Relaxed structures from a DFT study of an O vacancy in amorphous InGaZnO4 (cooled at 270 K/ps)

They can include metastable forms and reference structures, such as a clean host or a free molecule. Learned potentials proposed many of the starting structures, and made any amorphous part.

A periodic cell (Ga24In24O95Zn24), relaxed in HSE06:
167
Lattice="12.9061 0 0 0 12.9061 0 0 0 12.9061" pbc="T T T"
O 4.21 4.392 0.109
Zn 2.79 3.151 0.212
O 2.491 7.185 0.219
Zn 5.562 3.071 0.339
Zn 6.45 7.383 0.379
O 4.201 1.641 0.581
O 6.256 12.15 0.618
Ga 10.623 10.359 0.732
O 10.059 4.191 0.825
O 11.313 12.025 0.894
O 12.123 6.055 1.024
O 7.361 2.761 1.082
Zn 10.434 2.274 1.279
In 1.232 5.984 1.282
O 8.885 10.439 1.296
O 11.584 8.995 1.443
In 8.001 4.708 1.477
In 3.248 8.558 1.598
O 1.561 10.134 1.554
Zn 0.806 2.16 1.708
O 4.999 7.377 1.659
O 1.761 4.032 1.843
O 9.489 0.792 2.142
O 3.96 12.186 2.085
O 8.189 7.492 2.29
Ga 4.143 1.228 2.425
Zn 7.679 1.293 2.388
O 12.002 1.661 2.358
Zn 10.987 5.217 2.351
Ga 8.21 9.295 2.532
Zn 5.897 11.823 2.562
Ga 11.127 12.868 2.602
O 2.176 1.155 2.711
In 1.969 11.932 2.656
O 1.492 7.556 2.817
O 6.517 10.005 2.881
In 0.098 9.17 2.971
O 4.254 3.003 3.112
O 6.545 5.146 3.127
O 5.895 0.803 3.178
Ga 5.098 6.358 3.156
O 12.712 11.583 3.166
O 9.161 4.963 3.264
Ga 2.805 4.098 3.432
O 3.757 8.91 3.689
O 12.199 4.871 3.821
O 3.501 5.783 3.841
Ga 7.838 6.529 3.833
Zn 5.929 3.431 3.938
O 11.683 7.74 3.932
O 7.724 2.47 4.039
O 9.358 9.778 3.968
Ga 5.536 9.097 4.153
O 6.159 7.37 4.348
Ga 9.01 3.638 4.635
O 10.594 12.452 4.552
O 1.735 3.317 4.662
O 2.053 12.223 4.732
O 7.542 12.227 4.75
Zn 1.992 1.389 4.798
In 2.458 7.705 4.848
Ga 10.243 8.408 4.83
Ga 12.365 6.329 4.887
In 12.546 3.159 4.962
Ga 9.138 11.341 4.984
O 10.523 2.76 5.102
O 9.05 7.066 5.093
O 0.865 9.288 5.056
In 12.777 12.211 5.144
Ga 6.839 1.119 5.219
O 0.092 1.253 5.711
O 5.637 9.993 5.721
O 5.794 2.762 5.778
O 1.09 6.361 5.782
Zn 10.115 1.071 5.875
O 5.466 0.069 6.143
O 8.387 4.605 6.075
O 11.007 9.213 6.328
Ga 6.664 11.432 6.341
O 11.319 6.208 6.41
O 8.197 1.35 6.548
In 3.239 11.934 6.457
Ga 12.822 9.627 6.595
O 8.487 10.702 6.611
O 2.703 1.161 6.695
Ga 9.501 5.948 6.671
Zn 4.531 1.761 6.802
O 3.298 7.968 6.911
O 0.219 3.699 6.981
Zn 6.644 4.03 6.994
O 12.848 11.416 7.034
Ga 1.28 5.171 7.191
O 5.806 5.728 7.184
In 4.629 9.579 7.548
O 10.247 12.873 7.505
O 8.849 7.363 7.675
O 2.961 4.834 7.765
In 1.142 1.858 7.894
Zn 7.042 6.936 7.889
In 9.556 9.383 7.885
Zn 11.956 7.127 7.987
O 5.989 11.062 8.079
Ga 8.714 0.723 8.195
O 0.363 8.781 8.195
In 4.264 6.431 8.32
Zn 11.806 3.938 8.531
O 10.044 4.907 8.46
Zn 2.206 8.459 8.522
O 4.496 2.374 8.623
O 0.207 5.702 8.696
O 5.622 8.114 8.671
In 11.898 12.604 8.706
O 12.164 1.911 8.753
O 7.093 3.584 8.892
Ga 3.449 3.731 9.211
Ga 8.884 3.695 9.212
O 10.866 8.074 9.217
O 7.307 0.219 9.279
O 9.451 1.984 9.318
O 10.941 10.774 9.313
O 1.186 12.893 9.287
O 3.341 9.88 9.374
Zn 2.164 11.311 9.467
O 1.852 2.952 9.631
O 8.429 9.565 9.627
Ga 6.094 11.745 9.745
In 6.008 1.765 9.8
Zn 9.557 6.721 9.785
O 2.77 7.086 9.785
O 7.593 6.491 9.896
O 4.565 4.96 10.107
In 12.303 9.382 10.177
Zn 11.013 1.964 10.514
In 0.98 6.348 10.5
In 6.863 8.394 10.479
Ga 9.634 10.466 10.632
O 4.965 0.034 10.658
In 6.693 4.877 10.848
O 11.784 0.155 10.915
O 11.724 3.824 10.865
O 5.994 10.367 10.942
O 0.926 10.618 11.023
O 8.826 4.089 11.054
Zn 4.203 9.207 11.056
Zn 0.705 3.451 11.162
In 0.865 0.369 11.389
O 0.061 7.872 11.415
O 6.434 2.812 11.476
O 5.145 7.546 11.543
O 10.284 6.395 11.604
O 8.878 11.768 11.615
Ga 10.4 4.614 11.925
O 1.66 5.003 11.859
In 3.752 6.039 11.889
O 10.751 9.619 11.886
Zn 8.219 2.441 12.168
O 9.994 1.815 12.299
Zn 10.322 12.848 12.344
O 7.579 8.689 12.442
O 1.132 2.123 12.569
Ga 1.86 10.526 12.62
O 2.267 12.35 12.569
O 3.571 9.89 12.746
In 7.369 10.714 12.675
In 4.397 12.563 12.707
O 6.97 5.541 12.848
In 11.405 7.623 12.772
